Relaxed structures: Cmmm Ta5B6(010) on Fdd2 Ag2O3(110)

6 cells of Ta5B6(010) on 2 of Ag2O3(110), with [102] along [001]; the film is strained by +1.4% and −4.0% in the plane and +0.8% along its normal. The learned potential PET-MAD placed the film on the substrate, for up to three pairs of terminations. DFT then relaxed up to 6 Å on each side of the interface, with the rest of the substrate held and the rest of the film rigid, and the same atoms of each slab alone.

The interface (48 Ag, 72 B, 72 O and 60 Ta atoms), relaxed in r2SCAN+rVV10:
252
Lattice="-7.2418 0 0 -3.6209 -8.3094 0 0 0 60.48" pbc="T T F"
O -7.563 -5.618 6.669
O -3.942 -5.618 6.669
Ag -9.347 -5.801 7.382
Ag -5.726 -5.801 7.382
O -5.886 -3.461 7.976
O -2.265 -3.461 7.976
O -8.676 -7.739 8.156
O -5.055 -7.739 8.156
Ag -5.645 -1.413 8.222
Ag -2.024 -1.413 8.222
O -6.781 -5.815 9.304
O -3.16 -5.815 9.304
Ag -7.269 -3.881 9.358
Ag -3.648 -3.881 9.358
O -7.597 -1.893 9.486
O -3.976 -1.893 9.486
Ag -8.182 -7.089 10.006
Ag -4.561 -7.089 10.006
O -5.798 -0.147 10.717
O -2.177 -0.147 10.717
O -8.553 -4.221 10.819
O -4.932 -4.221 10.819
Ag -4.516 -1.455 11.421
Ag -0.895 -1.455 11.421
O -7.659 -6.625 11.953
O -4.038 -6.625 11.953
Ag -7.238 -4.664 12.2
Ag -3.617 -4.664 12.2
O -6.75 -2.695 12.249
O -3.129 -2.695 12.249
O -4.94 -0.817 13.309
O -1.319 -0.817 13.309
Ag -9.048 -7.157 13.359
Ag -5.427 -7.157 13.359
O -9.466 -5.199 13.59
O -5.845 -5.199 13.59
Ag -6.332 -2.068 14.118
Ag -2.712 -2.068 14.118
O -10.3 -7.562 14.813
O -6.679 -7.562 14.813
O -7.585 -3.407 14.813
O -3.964 -3.407 14.813
Ag -6.332 -4.747 15.507
Ag -2.712 -4.747 15.507
O -5.845 -1.615 16.036
O -2.224 -1.615 16.036
Ag -9.048 -7.967 16.266
Ag -5.427 -7.967 16.266
O -8.561 -5.997 16.316
O -4.94 -5.997 16.316
O -6.75 -4.12 17.376
O -3.129 -4.12 17.376
Ag -7.238 -2.15 17.426
Ag -3.617 -2.15 17.426
O -4.035 -0.193 17.656
O -0.414 -0.193 17.656
Ag -8.143 -5.371 18.185
Ag -4.522 -5.371 18.185
O -9.395 -6.71 18.879
O -5.774 -6.71 18.879
O -4.869 -2.555 18.879
O -1.248 -2.555 18.879
Ag -8.143 -8.05 19.574
Ag -4.522 -8.05 19.574
O -7.655 -4.918 20.102
O -4.035 -4.918 20.102
Ag -7.238 -2.96 20.332
Ag -3.617 -2.96 20.332
O -6.75 -0.991 20.382
O -3.129 -0.991 20.382
O -8.561 -7.423 21.442
O -4.94 -7.423 21.442
Ag -9.048 -5.453 21.492
Ag -5.427 -5.453 21.492
O -5.845 -3.495 21.722
O -2.224 -3.495 21.722
Ag -6.332 -0.364 22.251
Ag -2.712 -0.364 22.251
O -6.679 -5.858 22.946
O -3.058 -5.858 22.946
O -7.585 -1.704 22.946
O -3.964 -1.704 22.946
Ag -6.332 -3.043 23.64
Ag -2.712 -3.043 23.64
O -9.466 -8.221 24.169
O -5.845 -8.221 24.169
Ag -9.048 -6.263 24.399
Ag -5.427 -6.263 24.399
O -8.561 -4.294 24.449
O -4.94 -4.294 24.449
O -6.765 -2.414 25.507
O -3.173 -2.422 25.51
Ag -7.247 -0.433 25.547
Ag -3.639 -0.441 25.522
O -7.646 -6.789 25.77
O -4.038 -6.798 25.778
Ag -4.57 -3.656 26.346
Ag -8.161 -3.649 26.31
O -4.963 -0.8 26.93
O -2.196 -5.007 26.984
O -1.322 -0.825 26.952
O -5.797 -4.991 27.12
Ag -8.159 -6.361 27.672
Ag -4.619 -6.445 27.858
O -7.81 -3.154 28.257
O -4.297 -3.071 28.317
Ag -3.724 -1.151 28.395
O -6.784 -7.536 28.522
Ag -7.433 -1.246 28.556
O -3.345 -7.667 28.872
Ag -2.75 -4.264 29.097
Ag -6.335 -4.277 29.308
O -8.499 -5.711 29.558
O -2.519 -1.491 30.016
Ag -6.993 -7.07 30.688
Ag -9.996 -6.903 30.766
O -5.144 -5.451 30.795
Ta -3.372 -1.542 31.619
O -3.438 -3.53 31.692
O -6.68 -1.438 31.719
O -7.839 -3.983 31.885
B -5.454 -0.864 32.136
Ta -5.197 -5.817 32.569
B -5.997 -8.022 32.698
B -7.4 -5.1 32.68
B -3.006 -6.346 32.834
B -4.415 -3.541 32.766
Ta -8.176 -7.206 33.217
Ta -2.236 -4.303 33.201
Ta -6.499 -3.013 33.165
Ta -0.141 -0.111 33.187
B -2.044 -1.267 33.28
Ta -6.06 -7.886 35.047
Ta -3.051 -6.434 35.112
Ta -7.258 -5.097 35.062
Ta -4.267 -3.682 35.072
Ta -1.247 -2.286 35.101
Ta -5.439 -0.944 35.068
B -8.17 -7.163 35.775
B -5.162 -5.775 35.849
B -2.134 -4.382 35.762
B -6.372 -3.008 35.773
B -0.302 -0.21 35.787
B -3.376 -1.631 35.895
B -4.559 -7.157 36.774
B -8.773 -5.774 36.766
B -5.761 -4.387 36.766
B -2.756 -3.013 36.776
B -6.955 -1.616 36.75
B -3.945 -0.235 36.777
Ta -9.677 -7.849 37.668
Ta -6.666 -6.475 37.684
Ta -3.655 -5.078 37.699
Ta -7.872 -3.706 37.674
Ta -4.851 -2.313 37.706
Ta -1.842 -0.929 37.693
B -4.554 -7.162 38.583
B -8.778 -5.777 38.583
B -5.761 -4.392 38.583
B -2.743 -3.007 38.583
B -6.968 -1.622 38.583
B -3.95 -0.237 38.583
B -8.175 -7.162 39.55
B -5.158 -5.777 39.55
B -2.14 -4.392 39.55
B -6.365 -3.007 39.55
B -3.348 -1.622 39.55
B -0.33 -0.237 39.55
Ta -6.063 -7.854 40.28
Ta -3.046 -6.47 40.28
Ta -7.27 -5.085 40.28
Ta -4.253 -3.7 40.28
Ta -1.235 -2.315 40.28
Ta -5.46 -0.93 40.28
Ta -8.176 -7.161 42.103
Ta -5.158 -5.776 42.103
Ta -2.141 -4.391 42.103
Ta -6.365 -3.006 42.103
Ta -3.348 -1.622 42.103
Ta -0.331 -0.237 42.103
B -6.063 -7.855 42.857
B -3.046 -6.47 42.857
B -7.27 -5.085 42.857
B -4.253 -3.7 42.857
B -1.235 -2.315 42.857
B -5.46 -0.93 42.857
B -9.684 -7.854 43.892
B -6.666 -6.47 43.892
B -3.649 -5.085 43.892
B -7.873 -3.7 43.892
B -4.856 -2.315 43.892
B -1.839 -0.93 43.892
Ta -4.554 -7.162 44.645
Ta -8.779 -5.777 44.645
Ta -5.761 -4.393 44.645
Ta -2.744 -3.008 44.645
Ta -6.968 -1.623 44.645
Ta -3.951 -0.238 44.645
Ta -9.685 -7.854 46.467
Ta -6.668 -6.469 46.467
Ta -3.65 -5.084 46.467
Ta -7.875 -3.7 46.467
Ta -4.857 -2.315 46.467
Ta -1.84 -0.93 46.467
B -4.555 -7.163 47.197
B -8.779 -5.778 47.197
B -5.762 -4.393 47.197
B -2.744 -3.008 47.197
B -6.969 -1.623 47.197
B -3.951 -0.238 47.197
B -8.175 -7.162 48.164
B -5.158 -5.777 48.164
B -2.14 -4.392 48.164
B -6.365 -3.007 48.164
B -3.347 -1.623 48.164
B -0.33 -0.238 48.164
Ta -6.062 -7.854 49.07
Ta -3.045 -6.469 49.07
Ta -7.269 -5.084 49.07
Ta -4.252 -3.7 49.07
Ta -1.234 -2.315 49.07
Ta -5.458 -0.93 49.07
B -8.175 -7.162 49.959
B -5.157 -5.777 49.959
B -2.14 -4.392 49.959
B -6.364 -3.007 49.959
B -3.347 -1.623 49.959
B -0.33 -0.238 49.959
B -4.554 -7.162 50.958
B -8.779 -5.777 50.958
B -5.761 -4.392 50.958
B -2.744 -3.007 50.958
B -6.968 -1.622 50.958
B -3.951 -0.237 50.958
Ta -9.684 -7.855 51.628
Ta -6.666 -6.47 51.628
Ta -3.649 -5.085 51.628
Ta -7.873 -3.7 51.628
Ta -4.856 -2.316 51.628
Ta -1.838 -0.931 51.628
Ta -4.551 -7.163 53.526
Ta -8.775 -5.778 53.526
Ta -5.758 -4.393 53.526
Ta -2.741 -3.008 53.526
Ta -6.965 -1.623 53.526
Ta -3.948 -0.238 53.526
B -9.68 -7.856 53.943
B -6.663 -6.471 53.943
B -3.646 -5.086 53.943
B -7.87 -3.701 53.943
B -4.852 -2.316 53.943
B -1.835 -0.931 53.943

The strained slab of Cmmm Ta5B6(010) alone (72 B and 60 Ta atoms), relaxed in r2SCAN+rVV10:
132
Lattice="-7.2418 0 0 -3.6209 -8.3094 0 0 0 34.56" pbc="T T F"
B -6.135 -7.911 6.644
B -3.118 -6.526 6.644
B -7.342 -5.141 6.644
B -4.325 -3.756 6.644
B -1.307 -2.371 6.644
B -5.532 -0.986 6.644
Ta -8.247 -7.218 7.067
Ta -5.23 -5.833 7.067
Ta -2.212 -4.448 7.067
Ta -6.437 -3.063 7.067
Ta -3.42 -1.679 7.067
Ta -0.402 -0.294 7.067
Ta -6.135 -7.911 9.001
Ta -3.118 -6.526 9.001
Ta -7.342 -5.141 9.001
Ta -4.325 -3.756 9.001
Ta -1.307 -2.371 9.001
Ta -5.532 -0.986 9.001
B -8.247 -7.218 9.668
B -5.23 -5.833 9.668
B -2.213 -4.448 9.668
B -6.437 -3.063 9.668
B -3.42 -1.679 9.668
B -0.402 -0.294 9.668
B -4.627 -7.218 10.679
B -8.851 -5.833 10.679
B -5.833 -4.448 10.679
B -2.816 -3.063 10.679
B -7.04 -1.679 10.679
B -4.023 -0.294 10.679
Ta -9.756 -7.911 11.591
Ta -6.739 -6.526 11.591
Ta -3.721 -5.141 11.591
Ta -7.946 -3.756 11.591
Ta -4.928 -2.371 11.591
Ta -1.911 -0.986 11.591
B -4.626 -7.218 12.483
B -8.851 -5.833 12.483
B -5.833 -4.448 12.483
B -2.816 -3.063 12.483
B -7.04 -1.678 12.483
B -4.023 -0.293 12.483
B -8.248 -7.218 13.45
B -5.231 -5.833 13.45
B -2.213 -4.448 13.45
B -6.438 -3.063 13.45
B -3.42 -1.679 13.45
B -0.403 -0.294 13.45
Ta -6.136 -7.911 14.18
Ta -3.119 -6.526 14.18
Ta -7.343 -5.141 14.18
Ta -4.325 -3.756 14.18
Ta -1.308 -2.371 14.18
Ta -5.532 -0.986 14.18
Ta -8.248 -7.218 16.003
Ta -5.231 -5.833 16.003
Ta -2.214 -4.448 16.003
Ta -6.438 -3.063 16.003
Ta -3.421 -1.678 16.003
Ta -0.403 -0.293 16.003
B -6.136 -7.911 16.756
B -3.119 -6.526 16.756
B -7.343 -5.141 16.756
B -4.325 -3.756 16.756
B -1.308 -2.372 16.756
B -5.532 -0.987 16.756
B -9.756 -7.911 17.791
B -6.739 -6.526 17.791
B -3.721 -5.141 17.791
B -7.946 -3.756 17.791
B -4.929 -2.371 17.791
B -1.911 -0.986 17.791
Ta -4.627 -7.219 18.544
Ta -8.851 -5.834 18.544
Ta -5.834 -4.449 18.544
Ta -2.817 -3.064 18.544
Ta -7.041 -1.679 18.544
Ta -4.024 -0.294 18.544
Ta -9.758 -7.911 20.367
Ta -6.74 -6.526 20.367
Ta -3.723 -5.141 20.367
Ta -7.947 -3.756 20.367
Ta -4.93 -2.371 20.367
Ta -1.912 -0.986 20.367
B -4.628 -7.219 21.097
B -8.852 -5.834 21.097
B -5.835 -4.449 21.097
B -2.817 -3.065 21.097
B -7.041 -1.68 21.097
B -4.024 -0.295 21.097
B -8.248 -7.219 22.064
B -5.231 -5.834 22.064
B -2.213 -4.449 22.064
B -6.437 -3.064 22.064
B -3.42 -1.679 22.064
B -0.403 -0.294 22.064
Ta -6.135 -7.911 22.969
Ta -3.117 -6.526 22.969
Ta -7.342 -5.141 22.969
Ta -4.324 -3.756 22.969
Ta -1.307 -2.371 22.969
Ta -5.531 -0.986 22.969
B -8.247 -7.218 23.858
B -5.23 -5.834 23.858
B -2.213 -4.449 23.858
B -6.437 -3.064 23.858
B -3.42 -1.679 23.858
B -0.402 -0.294 23.858
B -4.627 -7.218 24.858
B -8.851 -5.833 24.858
B -5.834 -4.448 24.858
B -2.816 -3.063 24.858
B -7.041 -1.679 24.858
B -4.023 -0.294 24.858
Ta -9.756 -7.912 25.527
Ta -6.739 -6.527 25.527
Ta -3.721 -5.142 25.527
Ta -7.946 -3.757 25.527
Ta -4.928 -2.372 25.527
Ta -1.911 -0.987 25.527
Ta -4.624 -7.219 27.426
Ta -8.848 -5.834 27.426
Ta -5.831 -4.45 27.426
Ta -2.813 -3.065 27.426
Ta -7.038 -1.68 27.426
Ta -4.02 -0.295 27.426
B -9.753 -7.912 27.842
B -6.736 -6.527 27.842
B -3.718 -5.142 27.842
B -7.942 -3.757 27.842
B -4.925 -2.373 27.842
B -1.908 -0.988 27.842

The interface (48 Ag, 72 B, 72 O and 60 Ta atoms), relaxed in r2SCAN+rVV10:
252
Lattice="-7.2418 0 0 -3.6209 -8.3094 0 0 0 60.48" pbc="T T F"
O -7.563 -5.618 6.554
O -3.942 -5.618 6.554
Ag -9.347 -5.801 7.266
Ag -5.726 -5.801 7.266
O -5.886 -3.461 7.861
O -2.265 -3.461 7.861
O -8.676 -7.739 8.04
O -5.055 -7.739 8.04
Ag -5.645 -1.413 8.106
Ag -2.024 -1.413 8.106
O -6.781 -5.815 9.189
O -3.16 -5.815 9.189
Ag -7.269 -3.881 9.243
Ag -3.648 -3.881 9.243
O -7.597 -1.893 9.371
O -3.976 -1.893 9.371
Ag -8.182 -7.089 9.891
Ag -4.561 -7.089 9.891
O -5.798 -0.147 10.602
O -2.177 -0.147 10.602
O -8.553 -4.221 10.703
O -4.932 -4.221 10.703
Ag -4.516 -1.455 11.306
Ag -0.895 -1.455 11.306
O -7.659 -6.625 11.837
O -4.038 -6.625 11.837
Ag -7.238 -4.664 12.084
Ag -3.617 -4.664 12.084
O -6.75 -2.695 12.134
O -3.129 -2.695 12.134
Ag -9.048 -7.157 13.244
Ag -5.427 -7.157 13.244
O -4.94 -0.817 13.194
O -1.319 -0.817 13.194
O -9.466 -5.199 13.474
O -5.845 -5.199 13.474
Ag -6.332 -2.068 14.003
Ag -2.712 -2.068 14.003
O -10.3 -7.562 14.697
O -6.679 -7.562 14.697
O -7.585 -3.407 14.697
O -3.964 -3.407 14.697
Ag -6.332 -4.747 15.392
Ag -2.712 -4.747 15.392
O -5.845 -1.615 15.92
O -2.224 -1.615 15.92
Ag -9.048 -7.967 16.151
Ag -5.427 -7.967 16.151
O -8.561 -5.997 16.2
O -4.94 -5.997 16.2
O -6.75 -4.12 17.261
O -3.129 -4.12 17.261
Ag -7.238 -2.15 17.31
Ag -3.617 -2.15 17.31
O -4.035 -0.193 17.541
O -0.414 -0.193 17.541
Ag -8.143 -5.371 18.069
Ag -4.522 -5.371 18.069
O -9.395 -6.71 18.764
O -5.774 -6.71 18.764
O -4.869 -2.555 18.764
O -1.248 -2.555 18.764
Ag -8.143 -8.05 19.458
Ag -4.522 -8.05 19.458
O -7.655 -4.918 19.987
O -4.035 -4.918 19.987
Ag -7.238 -2.96 20.217
Ag -3.617 -2.96 20.217
O -6.75 -0.991 20.267
O -3.129 -0.991 20.267
O -8.561 -7.423 21.327
O -4.94 -7.423 21.327
Ag -9.048 -5.453 21.377
Ag -5.427 -5.453 21.377
O -5.845 -3.495 21.607
O -2.224 -3.495 21.607
Ag -6.332 -0.364 22.136
Ag -2.712 -0.364 22.136
O -6.679 -5.858 22.83
O -3.058 -5.858 22.83
O -7.585 -1.704 22.83
O -3.964 -1.704 22.83
Ag -6.332 -3.043 23.524
Ag -2.712 -3.043 23.524
O -9.466 -8.221 24.053
O -5.845 -8.221 24.053
Ag -9.048 -6.263 24.283
Ag -5.427 -6.263 24.283
O -8.561 -4.294 24.333
O -4.94 -4.294 24.333
O -6.793 -2.431 25.399
O -3.157 -2.399 25.386
Ag -7.242 -0.45 25.422
Ag -3.636 -0.417 25.416
O -4.031 -6.801 25.649
O -7.651 -6.776 25.656
Ag -8.213 -3.648 26.232
Ag -4.56 -3.619 26.193
O -4.976 -0.78 26.802
O -1.316 -0.829 26.825
O -5.806 -4.975 26.927
O -2.213 -4.982 26.991
Ag -4.507 -6.349 27.552
Ag -8.215 -6.4 27.714
O -4.258 -3.054 28.133
O -7.986 -3.087 28.219
O -10.408 -7.579 28.39
Ag -7.417 -1.174 28.361
Ag -3.782 -1.16 28.379
O -6.859 -7.596 28.655
Ag -6.362 -4.188 29.018
Ag -2.795 -4.142 29.138
O -4.749 -5.624 29.418
O -6.499 -1.543 30.186
O -8.609 -5.389 30.273
Ag -3.138 -7.003 30.503
Ag -6.178 -6.889 30.527
O -6.788 -4.116 31.485
O -2.511 -1.196 31.547
O -3.743 -3.798 31.602
Ta -6.589 -1.305 31.965
Ta -8.41 -5.527 32.09
B -9.365 -7.596 32.447
B -3.345 -4.864 32.447
B -7.569 -3.387 32.422
B -1.508 -0.659 32.383
B -6.309 -6.315 32.592
B -4.729 -1.95 32.788
Ta -3.648 -0.006 32.935
Ta -4.232 -6.938 33.048
Ta -5.415 -4.094 33.007
Ta -2.389 -2.792 32.954
Ta -9.365 -7.648 34.81
Ta -6.359 -6.204 34.843
Ta -3.263 -4.887 34.843
Ta -7.498 -3.444 34.829
Ta -1.481 -0.7 34.836
Ta -4.491 -2.094 34.925
B -7.221 -8.301 35.553
B -4.221 -6.932 35.57
B -5.392 -4.164 35.572
B -2.372 -2.782 35.585
B -8.433 -5.548 35.666
B -6.626 -1.39 35.696
B -7.832 -6.93 36.629
B -4.805 -5.544 36.611
B -9.014 -4.157 36.622
B -2.982 -1.379 36.615
B -7.216 -0.003 36.633
B -6.017 -2.776 36.653
Ta -5.712 -7.618 37.377
Ta -9.933 -6.239 37.392
Ta -6.919 -4.846 37.401
Ta -3.887 -3.472 37.386
Ta -8.133 -2.086 37.403
Ta -5.105 -0.684 37.412
Ta -7.824 -6.93 39.223
Ta -4.807 -5.545 39.223
Ta -9.031 -4.16 39.223
Ta -6.014 -2.775 39.223
Ta -2.996 -1.39 39.223
Ta -7.221 -0.005 39.223
B -5.711 -7.623 39.953
B -9.936 -6.239 39.953
B -6.918 -4.854 39.953
B -3.901 -3.469 39.953
B -8.125 -2.084 39.953
B -5.108 -0.699 39.953
B -9.332 -7.623 40.919
B -6.314 -6.238 40.919
B -3.297 -4.853 40.919
B -7.521 -3.468 40.919
B -4.504 -2.083 40.919
B -1.486 -0.698 40.919
Ta -4.201 -6.93 41.825
Ta -8.425 -5.545 41.825
Ta -5.408 -4.16 41.825
Ta -2.391 -2.775 41.825
Ta -6.615 -1.39 41.825
Ta -3.598 -0.005 41.825
B -9.331 -7.622 42.731
B -6.314 -6.237 42.731
B -3.296 -4.853 42.731
B -7.521 -3.468 42.731
B -4.503 -2.083 42.731
B -1.486 -0.698 42.731
B -5.711 -7.622 43.698
B -9.935 -6.237 43.698
B -6.918 -4.853 43.698
B -3.901 -3.468 43.698
B -8.125 -2.083 43.698
B -5.108 -0.698 43.698
Ta -7.823 -6.93 44.428
Ta -4.806 -5.545 44.428
Ta -9.03 -4.16 44.428
Ta -6.013 -2.776 44.428
Ta -2.995 -1.391 44.428
Ta -7.22 -0.006 44.428
Ta -5.711 -7.622 46.25
Ta -9.936 -6.237 46.25
Ta -6.918 -4.852 46.25
Ta -3.901 -3.467 46.25
Ta -8.125 -2.082 46.25
Ta -5.108 -0.697 46.25
B -7.823 -6.931 47.004
B -4.806 -5.546 47.004
B -9.03 -4.161 47.004
B -6.013 -2.776 47.004
B -2.995 -1.391 47.004
B -7.22 -0.006 47.004
B -4.202 -6.93 48.039
B -8.426 -5.545 48.039
B -5.409 -4.16 48.039
B -2.392 -2.775 48.039
B -6.616 -1.391 48.039
B -3.599 -0.006 48.039
Ta -9.332 -7.623 48.792
Ta -6.314 -6.238 48.792
Ta -3.297 -4.853 48.792
Ta -7.521 -3.468 48.792
Ta -4.504 -2.083 48.792
Ta -1.487 -0.699 48.792
Ta -4.206 -6.932 50.62
Ta -8.431 -5.547 50.62
Ta -5.413 -4.162 50.62
Ta -2.396 -2.777 50.62
Ta -6.62 -1.392 50.62
Ta -3.603 -0.007 50.62
B -9.335 -7.625 51.356
B -6.318 -6.24 51.356
B -3.3 -4.855 51.356
B -7.524 -3.47 51.356
B -4.507 -2.085 51.356
B -1.49 -0.7 51.356
B -5.715 -7.625 52.304
B -9.939 -6.24 52.304
B -6.922 -4.855 52.304
B -3.904 -3.47 52.304
B -8.128 -2.086 52.304
B -5.111 -0.701 52.304
Ta -7.827 -6.933 53.285
Ta -4.809 -5.548 53.285
Ta -9.033 -4.163 53.285
Ta -6.016 -2.778 53.285
Ta -2.999 -1.393 53.285
Ta -7.223 -0.008 53.285
B -5.712 -7.623 54.038
B -9.936 -6.238 54.038
B -6.919 -4.853 54.038
B -3.902 -3.468 54.038
B -8.126 -2.083 54.038
B -5.109 -0.699 54.038

The strained slab of Cmmm Ta5B6(010) alone (72 B and 60 Ta atoms), relaxed in r2SCAN+rVV10:
132
Lattice="-7.2418 0 0 -3.6209 -8.3094 0 0 0 34.56" pbc="T T F"
B -9.383 -7.626 6.49
B -6.366 -6.241 6.49
B -3.349 -4.856 6.49
B -7.573 -3.471 6.49
B -4.555 -2.086 6.49
B -1.538 -0.701 6.49
Ta -4.254 -6.933 6.934
Ta -8.478 -5.548 6.934
Ta -5.461 -4.163 6.934
Ta -2.443 -2.779 6.934
Ta -6.668 -1.394 6.934
Ta -3.65 -0.009 6.934
Ta -9.383 -7.626 8.857
Ta -6.366 -6.241 8.857
Ta -3.349 -4.856 8.857
Ta -7.573 -3.471 8.857
Ta -4.556 -2.086 8.857
Ta -1.538 -0.701 8.857
B -4.254 -6.933 9.544
B -8.478 -5.548 9.544
B -5.461 -4.163 9.544
B -2.443 -2.779 9.544
B -6.668 -1.394 9.544
B -3.65 -0.009 9.544
B -7.875 -6.933 10.614
B -4.857 -5.548 10.614
B -1.84 -4.163 10.614
B -6.064 -2.779 10.614
B -3.047 -1.394 10.614
B -0.029 -0.009 10.614
Ta -5.763 -7.626 11.371
Ta -2.745 -6.241 11.371
Ta -6.97 -4.856 11.371
Ta -3.952 -3.471 11.371
Ta -0.935 -2.086 11.371
Ta -5.159 -0.701 11.371
Ta -7.875 -6.933 13.189
Ta -4.858 -5.548 13.189
Ta -1.84 -4.163 13.189
Ta -6.065 -2.778 13.189
Ta -3.047 -1.393 13.189
Ta -0.03 -0.009 13.189
B -5.762 -7.627 13.919
B -2.745 -6.242 13.919
B -6.969 -4.857 13.919
B -3.952 -3.472 13.919
B -0.934 -2.087 13.919
B -5.159 -0.702 13.919
B -9.383 -7.626 14.885
B -6.365 -6.241 14.885
B -3.348 -4.856 14.885
B -7.572 -3.471 14.885
B -4.555 -2.086 14.885
B -1.537 -0.701 14.885
Ta -4.252 -6.933 15.791
Ta -8.476 -5.548 15.791
Ta -5.459 -4.163 15.791
Ta -2.442 -2.778 15.791
Ta -6.666 -1.393 15.791
Ta -3.648 -0.009 15.791
B -9.382 -7.625 16.697
B -6.365 -6.24 16.697
B -3.347 -4.856 16.697
B -7.572 -3.471 16.697
B -4.554 -2.086 16.697
B -1.537 -0.701 16.697
B -5.762 -7.626 17.663
B -2.744 -6.241 17.663
B -6.969 -4.856 17.663
B -3.951 -3.471 17.663
B -0.934 -2.086 17.663
B -5.158 -0.701 17.663
Ta -7.874 -6.933 18.393
Ta -4.857 -5.548 18.393
Ta -1.839 -4.163 18.393
Ta -6.064 -2.779 18.393
Ta -3.046 -1.394 18.393
Ta -0.029 -0.009 18.393
Ta -5.762 -7.625 20.216
Ta -2.745 -6.24 20.216
Ta -6.969 -4.855 20.216
Ta -3.952 -3.47 20.216
Ta -0.935 -2.085 20.216
Ta -5.159 -0.7 20.216
B -7.874 -6.934 20.97
B -4.857 -5.549 20.97
B -1.839 -4.164 20.97
B -6.064 -2.779 20.97
B -3.046 -1.394 20.97
B -0.029 -0.009 20.97
B -4.253 -6.933 22.005
B -8.477 -5.548 22.005
B -5.46 -4.163 22.005
B -2.442 -2.779 22.005
B -6.667 -1.394 22.005
B -3.649 -0.009 22.005
Ta -9.383 -7.626 22.758
Ta -6.365 -6.241 22.758
Ta -3.348 -4.856 22.758
Ta -7.572 -3.471 22.758
Ta -4.555 -2.087 22.758
Ta -1.538 -0.702 22.758
Ta -4.257 -6.935 24.586
Ta -8.482 -5.55 24.586
Ta -5.464 -4.165 24.586
Ta -2.447 -2.78 24.586
Ta -6.671 -1.395 24.586
Ta -3.654 -0.011 24.586
B -9.386 -7.628 25.322
B -6.368 -6.243 25.322
B -3.351 -4.858 25.322
B -7.575 -3.473 25.322
B -4.558 -2.088 25.322
B -1.541 -0.703 25.322
B -5.765 -7.628 26.27
B -2.748 -6.243 26.27
B -6.972 -4.859 26.27
B -3.955 -3.474 26.27
B -0.938 -2.089 26.27
B -5.162 -0.704 26.27
Ta -7.877 -6.936 27.251
Ta -4.86 -5.551 27.251
Ta -1.843 -4.166 27.251
Ta -6.067 -2.781 27.251
Ta -3.05 -1.396 27.251
Ta -0.032 -0.011 27.251
B -5.763 -7.626 28.004
B -2.746 -6.241 28.004
B -6.97 -4.856 28.004
B -3.953 -3.471 28.004
B -0.935 -2.087 28.004
B -5.16 -0.702 28.004
